Relaxed structures from a DFT study of interstitial C at the coincidence interface of Si-terminated CoSi2(111) with N-terminated wurtzite AlN(000-1)

They can include metastable forms and reference structures, such as a clean host or a free molecule. Learned potentials proposed many of the starting structures, and made any amorphous part.

A periodic cell (Al52Co36N52Si72), relaxed in r2SCAN with the first 53 atoms held:
212
Lattice="11.2757 0 0 -5.6379 9.765 0 -1.1469 0.1713 22.6088" pbc="T T T"
Co 1.336 0.037 0.411
Co 5.09 0.062 0.425
Co 3.143 3.246 0.444
Co -0.554 3.274 0.433
Co -2.417 6.636 0.377
Co 5.113 6.554 0.401
Co 3.284 9.759 0.373
Co 6.971 3.286 0.582
Si -0.534 5.492 1.172
Si 3.195 5.456 1.185
Si 1.358 8.713 1.197
Si 5.07 2.213 1.343
Si 8.859 2.172 1.307
Si 6.989 5.485 1.274
Si 5.119 8.709 1.316
Si -2.42 8.757 1.317
Si 1.305 2.182 1.351
N 0.176 6.709 19.482
N 4.488 2.232 19.63
N 7.559 2.936 19.614
N -0.649 3.712 19.625
N 2.351 4.533 19.625
N 5.415 5.24 19.62
N -2.798 5.924 19.609
N 3.19 7.514 19.621
N -2.012 8.928 19.637
N 0.988 9.7 19.614
N 9.715 0.719 19.677
N 1.488 1.466 19.693
N -5.023 8.213 19.681
Al 6.229 1.706 20.177
Al 4.09 4 20.186
Al 7.144 4.7 20.184
Al -1.04 5.482 20.207
Al 1.856 6.281 20.202
Al -0.272 8.388 20.196
Al 3.259 0.918 20.273
Al -1.973 2.517 20.271
Al 1.117 3.248 20.291
Al 4.889 6.96 20.266
Al -3.301 7.631 20.295
Al 2.716 9.279 20.291
Al 0.179 0.21 20.4
Si 0.177 4.501 22.486
Si -5.459 7.832 22.547
Si 2.111 7.807 22.468
Si -1.71 7.852 22.473
Si -1.66 1.294 22.553
Si 2.057 1.276 22.568
Si 5.848 1.311 22.583
Si 3.943 4.515 22.59
Si -3.594 4.557 22.588
Co 0.189 6.721 22.59
Si 1.351 6.539 2.705
Si 5.086 6.526 2.748
Si -2.42 6.559 2.742
Si 3.24 9.76 2.75
Si 5.082 0.021 2.777
Si -0.531 3.239 2.773
Si 3.198 3.23 2.803
Si 6.966 3.253 2.843
Si -4.31 9.775 2.791
Co -0.498 5.451 3.422
Co 8.869 2.141 3.547
Co 3.184 5.431 3.462
Co 6.969 5.472 3.514
Co 1.343 8.688 3.462
Co 1.325 2.148 3.639
Co 5.08 2.148 3.626
Co -2.44 8.709 3.586
Co 5.095 8.673 3.584
Si -2.396 4.361 4.138
Si 1.333 4.328 4.326
Si 5.078 4.362 4.257
Si -0.534 7.609 4.257
Si 3.196 7.591 4.322
Si -0.553 1.049 4.413
Si 6.99 1.054 4.359
Si -4.311 7.622 4.38
Si 3.195 1.078 4.46
Si -0.489 5.413 5.714
Si 8.868 2.086 5.796
Si 3.165 5.391 5.766
Si 6.961 5.458 5.756
Si 1.352 8.665 5.795
Si 1.311 2.079 5.932
Si 5.109 2.092 5.881
Si -2.451 8.69 5.866
Si 5.068 8.661 5.882
Co -2.396 4.323 6.36
Co -0.526 7.566 6.527
Co 5.102 4.363 6.555
Co 3.144 7.523 6.623
Co 1.32 4.317 6.705
Co -0.645 0.985 6.803
Co 7.066 1.024 6.78
Co -4.309 7.605 6.797
Co 3.186 1.018 6.875
Si 7.048 3.259 7.055
Si -2.389 6.444 7.075
Si -0.597 3.21 7.157
Si 3.244 3.216 7.236
Si 5.017 6.508 7.166
Si -0.509 9.701 7.287
Si 1.234 6.481 7.414
Si 3.206 9.528 7.649
Si -4.367 9.803 7.663
Si -2.408 4.307 8.631
Si 5.319 3.743 8.704
Si -0.842 7.489 8.781
Si 3.129 7.146 8.904
Si 6.953 0.541 9.034
Si -0.586 1.276 9.042
Si 1.843 4.304 8.952
Si -4.689 7.772 9.024
Co 7.26 2.811 9.242
Co -0.272 3.757 9.299
Co 5.205 5.943 9.32
Co -2.875 6.428 9.272
Co 3.487 2.627 9.436
Co -1.057 9.69 9.447
Co 1.036 6.36 9.764
Co 2.74 8.938 10.188
Si 5.546 1.862 10.346
Si 9.184 2.473 10.274
Si 7.034 4.872 10.255
Si -1.056 5.555 10.348
Co -4.88 9.732 10.275
Si 1.201 2.496 10.397
Si 3.902 4.516 10.442
Si 4.792 7.842 10.537
Si -2.946 8.278 10.483
Si 0.497 8.484 10.495
Si 2.92 0.852 10.604
N 6.077 1.816 12.132
N 9.247 2.486 12.087
N 7.085 4.826 12.098
N 1.086 3.125 12.152
N 4.033 4.171 12.199
N -1.122 5.5 12.157
N 1.896 6.243 12.247
N 4.956 7.191 12.229
N -0.125 8.526 12.224
N 2.757 9.301 12.23
N 0.223 0.258 12.293
N -3.156 7.852 12.251
N 3.197 1.013 12.384
Al 7.485 3.027 12.643
Al 9.746 0.705 12.706
Al -0.671 3.704 12.66
Al 5.369 5.406 12.734
Al -2.844 6.045 12.709
Al 4.421 2.36 12.826
Al 2.261 4.537 12.769
Al 0.23 6.742 12.767
Al 3.132 7.549 12.758
Al -4.947 8.346 12.828
Al 1.089 9.854 12.787
Al 1.453 1.449 12.931
Al -1.854 9.057 12.867
N 9.729 0.758 14.64
N 7.538 3.012 14.571
N -0.682 3.734 14.579
N 5.38 5.291 14.631
N -2.863 6.006 14.61
N 4.497 2.3 14.698
N 2.325 4.482 14.665
N 0.158 6.759 14.666
N 3.213 7.524 14.675
N -4.989 8.262 14.712
N -1.953 9.023 14.726
N 1.041 9.81 14.674
N 1.478 1.497 14.78
Al -1.994 2.496 15.206
Al 7.114 4.76 15.213
Al -1.13 5.481 15.198
Al 1.916 6.259 15.209
Al 2.788 9.283 15.236
Al 0.165 0.241 15.296
Al 3.22 1.008 15.306
Al 6.243 1.784 15.253
Al 1.032 3.25 15.283
Al 4.068 4.046 15.265
Al 4.949 7.037 15.259
Al -3.268 7.751 15.273
Al -0.228 8.518 15.263
N 6.242 1.748 17.147
N -1.986 2.486 17.119
N 7.122 4.733 17.118
N -1.125 5.461 17.085
N 1.926 6.251 17.102
N -0.256 8.5 17.134
N 2.777 9.269 17.14
N 0.173 0.229 17.19
N 3.213 0.98 17.191
N 1.05 3.241 17.17
N 4.082 4.013 17.157
N 4.95 7.007 17.156
N -3.287 7.726 17.161
Al 0.179 6.729 17.629
Al 4.503 2.248 17.737
Al 7.562 2.978 17.718
Al -0.683 3.729 17.729
Al 2.339 4.517 17.73
Al 5.395 5.259 17.726
Al -2.834 5.972 17.715
Al 3.205 7.513 17.717
Al -1.992 8.977 17.742
Al 1.037 9.741 17.721
Al 9.718 0.734 17.768
Al 1.472 1.48 17.782
Al -5.021 8.244 17.776

A periodic cell (Al52CCo36N52Si72), relaxed in r2SCAN with the first 53 atoms held:
213
Lattice="11.2757 0 0 -5.6379 9.765 0 -1.1469 0.1713 22.6088" pbc="T T T"
Co 1.336 0.037 0.411
Co 5.09 0.062 0.425
Co 3.143 3.246 0.444
Co -0.554 3.274 0.433
Co -2.417 6.636 0.377
Co 5.113 6.554 0.401
Co 3.284 9.759 0.373
Co 6.971 3.286 0.582
Si -0.534 5.492 1.172
Si 3.195 5.456 1.185
Si 1.358 8.713 1.197
Si 5.07 2.213 1.343
Si 8.859 2.172 1.307
Si 6.989 5.485 1.274
Si 5.119 8.709 1.316
Si -2.42 8.757 1.317
Si 1.305 2.182 1.351
N 0.176 6.709 19.482
N 4.488 2.232 19.63
N 7.559 2.936 19.614
N -0.649 3.712 19.625
N 2.351 4.533 19.625
N 5.415 5.24 19.62
N -2.798 5.924 19.609
N 3.19 7.514 19.621
N -2.012 8.928 19.637
N 0.988 9.7 19.614
N 9.715 0.719 19.677
N 1.488 1.466 19.693
N -5.023 8.213 19.681
Al 6.229 1.706 20.177
Al 4.09 4 20.186
Al 7.144 4.7 20.184
Al -1.04 5.482 20.207
Al 1.856 6.281 20.202
Al -0.272 8.388 20.196
Al 3.259 0.918 20.273
Al -1.973 2.517 20.271
Al 1.117 3.248 20.291
Al 4.889 6.96 20.266
Al -3.301 7.631 20.295
Al 2.716 9.279 20.291
Al 0.179 0.21 20.4
Si 0.177 4.501 22.486
Si -5.459 7.832 22.547
Si 2.111 7.807 22.468
Si -1.71 7.852 22.473
Si -1.66 1.294 22.553
Si 2.057 1.276 22.568
Si 5.848 1.311 22.583
Si 3.943 4.515 22.59
Si -3.594 4.557 22.588
Co 0.189 6.721 22.59
Si 8.871 0.024 2.744
Si -2.43 6.58 2.74
Si 1.349 6.561 2.703
Si 1.333 0.033 2.782
Si 5.083 0.049 2.773
Si -0.533 3.26 2.771
Si 3.197 3.254 2.802
Si 6.965 3.27 2.846
Si 5.096 6.565 2.751
Co -0.513 5.478 3.408
Co 3.199 5.469 3.431
Co 6.964 5.488 3.517
Co 1.341 8.715 3.46
Co 1.321 2.163 3.634
Co 5.076 2.176 3.631
Co 8.873 2.16 3.563
Co -2.431 8.739 3.571
Co 5.092 8.733 3.589
Si -2.4 4.384 4.145
Si -0.538 7.641 4.246
Si 1.34 4.375 4.261
Si 5.072 4.393 4.276
Si 3.206 7.625 4.301
Si -4.31 7.659 4.342
Si -0.547 1.1 4.439
Si 6.987 1.092 4.362
Si 3.19 1.106 4.466
Si -0.507 5.492 5.694
Si 3.181 5.466 5.724
Si 8.879 2.149 5.817
Si 6.938 5.531 5.763
Si 1.347 8.712 5.774
Si 1.316 2.11 5.938
Si 5.076 2.155 5.888
Si -2.453 8.742 5.856
Si 5.066 8.774 5.899
Co -2.418 4.417 6.373
Co 1.349 4.379 6.546
Co -0.528 7.635 6.525
Co 5.065 4.423 6.594
Co 3.17 7.591 6.585
Co -4.326 7.704 6.689
Co 7.059 1.088 6.779
Co 3.169 1.052 6.915
Co -0.617 1.107 6.97
Si 7.028 3.328 7.034
Si -0.565 3.369 7.103
Si -2.418 6.531 7.112
Si 5.051 6.58 7.166
Si 3.184 3.275 7.271
Si -0.52 9.759 7.278
Si 1.274 6.544 7.371
Si 3.17 9.571 7.559
Si -4.36 9.767 7.753
Si 5.324 3.762 8.709
Si -2.429 4.232 8.663
Si 1.118 4.477 8.778
Si -0.783 7.481 8.812
Si 3.149 7.171 8.872
Si -4.572 7.472 8.947
Si 6.926 0.534 8.986
Si 10.378 0.664 9.223
Co 3.733 2.303 9.249
Co 7.215 2.762 9.212
Co -0.662 2.986 9.274
Co 5.048 5.883 9.301
Co -2.654 6.315 9.327
Co -1.024 9.712 9.449
C 2.376 3.654 9.825
Co 1.109 6.577 9.752
Co 2.842 9.085 10.138
Si 7.016 4.908 10.2
Co -4.83 9.535 10.25
Si -0.824 5.32 10.26
Si 5.599 1.844 10.407
Si 8.928 2.138 10.411
Si 1.096 2.554 10.523
Si 3.852 4.388 10.475
Si 4.863 7.777 10.509
Si -2.89 8.171 10.471
Si 0.472 8.538 10.542
Si 2.872 0.762 10.606
N 7.08 4.789 12.067
N -1.054 5.377 12.095
N 6.082 1.76 12.171
N 9.161 2.379 12.174
N 4.056 4.06 12.227
N 1.932 6.19 12.214
N 4.961 7.139 12.215
N -3.126 7.783 12.248
N 2.764 9.242 12.248
N 0.219 0.195 12.289
N 1.027 3.061 12.263
N -0.117 8.504 12.263
N 3.184 0.959 12.383
Al -2.796 5.969 12.648
Al 7.445 3.005 12.699
Al -0.724 3.611 12.71
Al 5.367 5.345 12.723
Al 0.253 6.679 12.719
Al 9.746 0.624 12.765
Al 2.264 4.476 12.756
Al 3.144 7.491 12.752
Al -4.932 8.282 12.82
Al 1.11 9.81 12.834
Al 4.416 2.288 12.858
Al -1.853 9.01 12.878
Al 1.446 1.375 12.958
N 7.52 2.983 14.609
N -0.705 3.685 14.612
N 5.38 5.253 14.627
N -2.847 5.958 14.576
N 0.162 6.714 14.639
N 9.735 0.709 14.678
N 4.493 2.249 14.722
N 2.323 4.443 14.662
N 3.217 7.484 14.674
N -4.983 8.217 14.708
N -1.952 8.984 14.733
N 1.052 9.775 14.705
N 1.479 1.447 14.801
Al -2.007 2.453 15.231
Al 7.116 4.738 15.217
Al -1.127 5.445 15.196
Al 1.916 6.219 15.201
Al 0.172 0.192 15.315
Al 3.219 0.964 15.326
Al 6.236 1.748 15.28
Al 1.029 3.21 15.281
Al 4.066 4.01 15.264
Al 4.951 6.998 15.256
Al -3.26 7.703 15.26
Al -0.224 8.471 15.258
Al 2.793 9.236 15.259
N -1.99 2.461 17.135
N 7.124 4.719 17.121
N -1.123 5.443 17.085
N 1.925 6.229 17.098
N -0.254 8.475 17.131
N 0.175 0.202 17.203
N 3.214 0.955 17.204
N 6.241 1.727 17.165
N 1.05 3.219 17.171
N 4.082 3.993 17.158
N 4.951 6.986 17.154
N -3.286 7.7 17.154
N 2.778 9.243 17.154
Al 0.181 6.708 17.631
Al 4.5 2.23 17.742
Al 7.56 2.963 17.723
Al -0.683 3.711 17.729
Al 2.338 4.497 17.728
Al 5.395 5.242 17.726
Al -2.831 5.954 17.718
Al 3.206 7.49 17.72
Al -1.99 8.953 17.742
Al 1.036 9.719 17.724
Al 9.719 0.712 17.775
Al 1.473 1.461 17.786
Al -5.018 8.22 17.777

A periodic cell (Al52CCo36N52Si72), relaxed in r2SCAN with the first 53 atoms held:
213
Lattice="11.2757 0 0 -5.6379 9.765 0 -1.1469 0.1713 22.6088" pbc="T T T"
Co 1.336 0.037 0.411
Co 5.09 0.062 0.425
Co 3.143 3.246 0.444
Co -0.554 3.274 0.433
Co -2.417 6.636 0.377
Co 5.113 6.554 0.401
Co 3.284 9.759 0.373
Co 6.971 3.286 0.582
Si -0.534 5.492 1.172
Si 3.195 5.456 1.185
Si 1.358 8.713 1.197
Si 5.07 2.213 1.343
Si 8.859 2.172 1.307
Si 6.989 5.485 1.274
Si 5.119 8.709 1.316
Si -2.42 8.757 1.317
Si 1.305 2.182 1.351
N 0.176 6.709 19.482
N 4.488 2.232 19.63
N 7.559 2.936 19.614
N -0.649 3.712 19.625
N 2.351 4.533 19.625
N 5.415 5.24 19.62
N -2.798 5.924 19.609
N 3.19 7.514 19.621
N -2.012 8.928 19.637
N 0.988 9.7 19.614
N 9.715 0.719 19.677
N 1.488 1.466 19.693
N -5.023 8.213 19.681
Al 6.229 1.706 20.177
Al 4.09 4 20.186
Al 7.144 4.7 20.184
Al -1.04 5.482 20.207
Al 1.856 6.281 20.202
Al -0.272 8.388 20.196
Al 3.259 0.918 20.273
Al -1.973 2.517 20.271
Al 1.117 3.248 20.291
Al 4.889 6.96 20.266
Al -3.301 7.631 20.295
Al 2.716 9.279 20.291
Al 0.179 0.21 20.4
Si 0.177 4.501 22.486
Si -5.459 7.832 22.547
Si 2.111 7.807 22.468
Si -1.71 7.852 22.473
Si -1.66 1.294 22.553
Si 2.057 1.276 22.568
Si 5.848 1.311 22.583
Si 3.943 4.515 22.59
Si -3.594 4.557 22.588
Co 0.189 6.721 22.59
Si 1.348 6.528 2.702
Si 5.086 6.522 2.749
Si -2.428 6.554 2.743
Si 3.241 9.754 2.745
Si 5.081 0.024 2.772
Si -0.535 3.226 2.776
Si 3.191 3.219 2.801
Si 6.965 3.248 2.849
Si -4.309 9.769 2.783
Co -0.508 5.442 3.41
Co 3.183 5.417 3.448
Co 1.343 8.685 3.448
Co 6.963 5.467 3.524
Co 1.319 2.128 3.643
Co 5.071 2.149 3.632
Co 8.871 2.123 3.552
Co -2.434 8.71 3.579
Co 5.099 8.675 3.59
Si -2.401 4.353 4.149
Si -0.535 7.601 4.234
Si 6.974 1.057 4.346
Si 1.331 4.32 4.314
Si 5.071 4.358 4.279
Si 3.199 7.57 4.292
Si -0.548 1.04 4.448
Si -4.299 7.623 4.376
Si 3.192 1.071 4.47
Si -0.501 5.415 5.689
Si 1.336 8.642 5.747
Si 8.858 2.059 5.792
Si 3.159 5.356 5.759
Si 6.968 5.455 5.77
Si 1.323 2.052 5.947
Si 5.062 2.113 5.899
Si -2.434 8.7 5.858
Si 5.087 8.658 5.883
Co -2.379 4.297 6.386
Co -0.51 7.565 6.506
Co 5.087 4.366 6.594
Co 3.144 7.484 6.571
Co 1.291 4.311 6.667
Co 7.038 1.025 6.755
Co -4.273 7.642 6.791
Co -0.642 0.962 6.903
Co 3.176 1.007 6.926
Si 7.03 3.255 7.047
Si -0.582 3.189 7.107
Si -2.37 6.44 7.072
Si 5.052 6.516 7.17
Si 3.187 3.241 7.342
Si -0.515 9.702 7.283
Si 1.243 6.473 7.396
Si 3.136 9.502 7.396
Si 1.253 0.075 7.853
Si -2.504 4.359 8.602
Si 5.335 3.723 8.738
Si -0.782 7.51 8.766
Si 0.843 4.429 8.901
Si 3.102 7.078 8.858
Si 6.983 0.51 9.002
Si -4.707 7.553 9.008
Co -0.088 2.225 9.127
Co 7.281 2.772 9.224
Si 10.047 0.367 9.317
Co 5 5.866 9.309
Co -2.755 6.471 9.268
Co 3.665 2.392 9.417
Co -1.058 9.705 9.442
C -0.989 3.919 9.639
Co 1.092 6.517 9.847
Si 6.991 4.961 10.191
Co 2.708 8.851 10.173
Co -4.903 9.569 10.2
Si 9.222 2.491 10.292
Si 5.628 1.817 10.377
Si 1.599 2.803 10.418
Si 3.75 4.356 10.412
Si -0.965 5.618 10.4
Si 4.76 7.752 10.539
Si -3.01 8.23 10.517
Si 0.429 8.541 10.547
Si 2.87 0.765 10.618
N 6.097 1.808 12.149
N 9.266 2.501 12.097
N 1.135 3.205 12.149
N 7.08 4.843 12.052
N 4.022 4.13 12.195
N -1.095 5.517 12.193
N 4.943 7.181 12.241
N 0.208 0.265 12.271
N 1.902 6.274 12.259
N -3.173 7.839 12.282
N -0.144 8.553 12.274
N 2.754 9.31 12.257
N 3.178 0.993 12.392
Al 7.495 3.045 12.628
Al 9.742 0.716 12.717
Al -0.651 3.721 12.674
Al 5.353 5.384 12.703
Al -2.844 6.037 12.711
Al 4.416 2.34 12.822
Al 2.291 4.584 12.812
Al 0.239 6.766 12.793
Al 3.132 7.567 12.775
Al -4.965 8.355 12.825
Al 1.097 9.858 12.826
Al 1.431 1.469 12.896
Al -1.877 9.051 12.894
N 9.728 0.767 14.649
N 7.539 3.021 14.563
N -0.672 3.739 14.584
N 5.379 5.289 14.615
N -2.862 6.003 14.612
N 4.496 2.296 14.697
N 2.333 4.503 14.693
N 0.164 6.77 14.689
N 3.216 7.533 14.69
N -4.995 8.269 14.712
N -1.961 9.023 14.746
N 1.043 9.816 14.701
N 1.471 1.512 14.758
Al -1.993 2.505 15.206
Al 7.111 4.763 15.21
Al -1.127 5.487 15.201
Al 1.92 6.274 15.232
Al 2.793 9.291 15.248
Al 0.166 0.251 15.291
Al 3.21 1.014 15.302
Al 6.243 1.793 15.257
Al 1.039 3.258 15.288
Al 4.076 4.047 15.267
Al 4.951 7.036 15.255
Al -3.276 7.75 15.274
Al -0.231 8.527 15.277
N -1.986 2.491 17.119
N 7.121 4.735 17.116
N -1.124 5.464 17.088
N 1.927 6.257 17.117
N -0.258 8.505 17.145
N 2.78 9.274 17.149
N 0.175 0.234 17.188
N 3.209 0.985 17.189
N 6.242 1.754 17.15
N 1.051 3.244 17.173
N 4.085 4.014 17.159
N 4.952 7.007 17.155
N -3.29 7.726 17.163
Al 0.178 6.733 17.632
Al 4.502 2.249 17.737
Al 7.562 2.982 17.72
Al -0.683 3.733 17.73
Al 2.342 4.519 17.73
Al 5.397 5.261 17.727
Al -2.835 5.973 17.715
Al 3.209 7.518 17.721
Al -1.995 8.98 17.741
Al 1.038 9.746 17.722
Al 9.72 0.739 17.768
Al 1.472 1.484 17.784
Al -5.022 8.246 17.775

A slab (Al52CCo36N52Si72, net moment 3.9 μB), relaxed in r2SCAN with the first 53 atoms held:
213
Lattice="11.2757 0 0 -5.6379 9.765 0 0 0 33.66" pbc="T T F"
N 0.176 6.709 13.651
N 9.715 0.719 13.846
N 4.488 2.232 13.799
N 7.559 2.936 13.782
N -0.649 3.712 13.794
N 2.351 4.533 13.793
N 5.415 5.24 13.789
N -2.798 5.924 13.778
N 3.19 7.514 13.79
N 6.253 8.213 13.85
N -2.012 8.928 13.806
N 0.988 9.7 13.783
N 1.488 1.466 13.862
Al 6.229 1.706 14.346
Al 3.259 0.918 14.441
Al 9.303 2.517 14.44
Al 4.09 4 14.354
Al 7.144 4.7 14.353
Al -1.04 5.482 14.376
Al 1.856 6.281 14.371
Al 4.889 6.96 14.434
Al -0.272 8.388 14.364
Al 1.117 3.248 14.46
Al -3.301 7.631 14.463
Al 2.716 9.279 14.459
Al 0.179 0.21 14.569
Si 2.111 7.807 16.637
Si -1.71 7.852 16.642
Si 2.057 1.276 16.737
Si 9.616 1.294 16.721
Si 0.177 4.501 16.654
Si 5.817 7.832 16.716
Si 5.848 1.311 16.752
Si 3.943 4.515 16.758
Si 7.682 4.557 16.756
Co 0.189 6.721 16.759
Co 0.189 0.208 17.189
Co 3.943 0.233 17.203
Co 7.775 0.165 17.151
Co -1.701 3.445 17.211
Co 1.996 3.418 17.222
Co 3.966 6.725 17.178
Co -3.564 6.808 17.154
Co 5.824 3.458 17.36
Si -1.681 5.663 17.95
Si 2.048 5.628 17.963
Si 0.211 8.884 17.974
Si 7.712 2.344 18.084
Si 0.158 2.354 18.128
Si 3.924 2.384 18.12
Si 5.842 5.656 18.052
Si -3.567 8.929 18.094
Si 3.972 8.88 18.094
C 2.844 2.687 6.27
N 3.177 1.325 6.444
N 1.527 3.059 6.364
N 3.842 3.671 6.439
N 0.147 0.134 6.514
N 6.352 1.703 6.53
N 9.365 2.455 6.525
N -1.112 5.49 6.517
N 4.907 6.876 6.504
N 7.101 4.685 6.597
N 1.864 6.284 6.566
N -3.308 7.774 6.577
N -0.299 8.552 6.551
N 2.795 9.216 6.63
Al 9.767 0.728 6.924
Al 7.64 2.888 6.923
Al -0.785 3.778 6.912
Al 5.324 5.189 6.903
Al -2.81 5.974 6.92
Al 0.137 6.783 6.876
Al 3.223 7.425 6.92
Al 6.137 8.171 6.902
Al -1.982 9.064 6.894
Al 1.031 9.741 6.932
Al 1.339 1.308 7.043
Al 2.288 4.645 7.04
Al 4.763 2.151 7.098
N -0.616 3.705 8.83
N 5.357 5.146 8.839
N -2.046 9.03 8.826
N 9.72 0.697 8.907
N 1.467 1.452 8.924
N 7.59 2.984 8.908
N 2.35 4.469 8.919
N -2.886 5.979 8.861
N 0.157 6.75 8.899
N 3.221 7.491 8.9
N 6.249 8.19 8.885
N 1.068 9.727 8.911
N 4.536 2.197 8.966
Al -1.116 5.467 9.323
Al -0.277 8.502 9.337
Al 0.162 0.171 9.421
Al 6.305 1.71 9.429
Al 9.328 2.459 9.373
Al 7.114 4.71 9.407
Al 1.897 6.259 9.371
Al 4.943 6.945 9.362
Al -3.308 7.73 9.404
Al 2.789 9.227 9.431
Al 3.197 0.973 9.466
Al 1.064 3.208 9.452
Al 4.071 3.948 9.462
N 9.315 2.464 11.331
N 7.118 4.717 11.337
N -1.126 5.441 11.269
N 1.92 6.234 11.302
N 4.95 6.964 11.327
N -3.294 7.713 11.336
N -0.291 8.492 11.287
N 0.181 0.198 11.368
N 3.203 0.955 11.377
N 6.256 1.715 11.361
N 1.066 3.209 11.364
N 4.082 3.974 11.37
N 2.779 9.239 11.361
Al 0.166 6.724 11.748
Al -2.833 5.957 11.845
Al 3.21 7.484 11.849
Al 9.725 0.713 11.897
Al 1.469 1.452 11.923
Al 4.513 2.212 11.876
Al 7.576 2.957 11.851
Al -0.673 3.718 11.863
Al 2.341 4.5 11.87
Al 5.394 5.231 11.874
Al 6.247 8.211 11.895
Al -2.002 8.956 11.879
Al 1.027 9.709 11.85
Si 7.717 0.202 19.549
Si -3.569 6.734 19.539
Si 0.19 6.722 19.49
Si 3.954 6.72 19.546
Si 0.188 0.207 19.578
Si 3.945 0.217 19.566
Si -1.698 3.459 19.564
Si 2.054 3.458 19.577
Si 5.826 3.465 19.633
Co -1.668 5.651 20.227
Co 2.048 5.651 20.236
Co 0.193 8.866 20.238
Co 7.715 2.363 20.342
Co 5.833 5.652 20.324
Co -3.567 8.893 20.34
Co 3.947 8.885 20.337
Co 0.18 2.375 20.362
Co 3.935 2.376 20.364
Si 2.064 1.292 21.113
Si 5.828 1.271 21.08
Si 9.584 1.286 21.109
Si 0.188 4.559 21.082
Si 3.934 4.569 21.071
Si 7.727 4.56 21.065
Si -1.682 7.802 21.082
Si 2.066 7.8 21.084
Si 5.83 7.807 21.099
Si 7.716 2.376 22.643
Si -1.677 5.64 22.571
Si 2.068 5.639 22.577
Si 5.836 5.638 22.631
Si -3.557 8.889 22.646
Si 0.198 8.881 22.578
Si 3.954 8.886 22.645
Si 0.195 2.381 22.661
Si 3.953 2.378 22.658
Co 2.074 1.294 23.409
Co 5.835 1.279 23.376
Co 9.592 1.29 23.405
Co 0.196 4.562 23.372
Co 3.945 4.56 23.369
Co 7.726 4.556 23.363
Co -1.673 7.799 23.372
Co 2.068 7.799 23.374
Co 5.837 7.805 23.396
Si 5.836 3.466 24.138
Si 0.196 0.206 24.169
Si 3.959 0.199 24.159
Si 7.709 0.198 24.16
Si -1.679 3.472 24.153
Si 2.071 3.476 24.158
Si -3.551 6.719 24.153
Si 0.197 6.721 24.163
Si 3.949 6.722 24.154
Si 2.078 1.293 25.706
Si 5.837 1.289 25.679
Si 9.595 1.292 25.703
Si 0.198 4.554 25.677
Si 3.953 4.552 25.674
Si 7.72 4.552 25.669
Si -1.676 7.802 25.676
Si 2.074 7.802 25.678
Si 5.837 7.804 25.697
Co 3.96 0.207 26.448
Co 7.715 0.208 26.448
Co -1.681 3.466 26.441
Co 2.079 3.467 26.446
Co 5.837 3.465 26.426
Co -3.557 6.717 26.442
Co 3.957 6.718 26.442
Co 0.2 0.208 26.455
Co 0.2 6.719 26.455
Si 0.198 2.386 27.1
Si 3.963 2.382 27.089
Si 7.712 2.383 27.088
Si -1.68 5.633 27.103
Si 2.079 5.635 27.106
Si 5.838 5.629 27.087
Si -3.554 8.883 27.102
Si 0.2 8.886 27.108
Si 3.953 8.884 27.103
